Relaxed crystal structures

Ba3Al10TiO20 (C2/m), relaxed in r2SCAN:
{"group": "C2/m", "cell": {"a": 15.604, "b": 11.39, "c": 4.982, "beta": 107.88}, "sites": [["Ba", "2a", 0, 0, 0], ["Ba", "4i", 0.2785, 0, 0.2514], ["Al", "4h", 0, 0.3637, 0.5], ["Al", "8j", 0.1366, 0.2863, 0.1637], ["Al", "8j", 0.1466, 0.1396, 0.6589], ["Ti", "2b", 0, 0.5, 0], ["O", "4i", 0.1061, 0, 0.5339], ["O", "4i", 0.4372, 0, 0.6066], ["O", "8j", 0.071, 0.3769, 0.8875], ["O", "8j", 0.0849, 0.2552, 0.4328], ["O", "8j", 0.1387, 0.1509, 0.0015], ["O", "8j", 0.2392, 0.3563, 0.3111]]}

BaTi2O5 (C2), relaxed in r2SCAN:
{"group": "C2", "cell": {"a": 16.902, "b": 3.926, "c": 9.475, "beta": 102.98}, "sites": [["Ba", "2a", 0, 0, 0], ["Ba", "4c", 0.1317, 0.9979, 0.4836], ["Ti", "4c", 0.0387, 0.4714, 0.7095], ["Ti", "4c", 0.1665, 0.5054, 0.1955], ["Ti", "4c", 0.2064, 0.5098, 0.8729], ["O", "2b", 0, 0.51, 0.5], ["O", "4c", 0.035, 0.0162, 0.7093], ["O", "4c", 0.0577, 0.5111, 0.2111], ["O", "4c", 0.1084, 0.5051, 0.9263], ["O", "4c", 0.1525, 0.5059, 0.6858], ["O", "4c", 0.1753, 0.0065, 0.1627], ["O", "4c", 0.2109, 0.5032, 0.3776], ["O", "4c", 0.2352, 0.0073, 0.8991]]}

Al2TiO5 (Cmcm), relaxed in r2SCAN:
{"group": "Cmcm", "cell": {"a": 3.592, "b": 9.347, "c": 9.671}, "sites": [["Al", "8f", 0, 0.1405, 0.0557], ["Ti", "4c", 0, 0.8159, 0.25], ["O", "4c", 0, 0.2359, 0.25], ["O", "8f", 0, 0.0445, 0.617], ["O", "8f", 0, 0.3125, 0.5665]]}
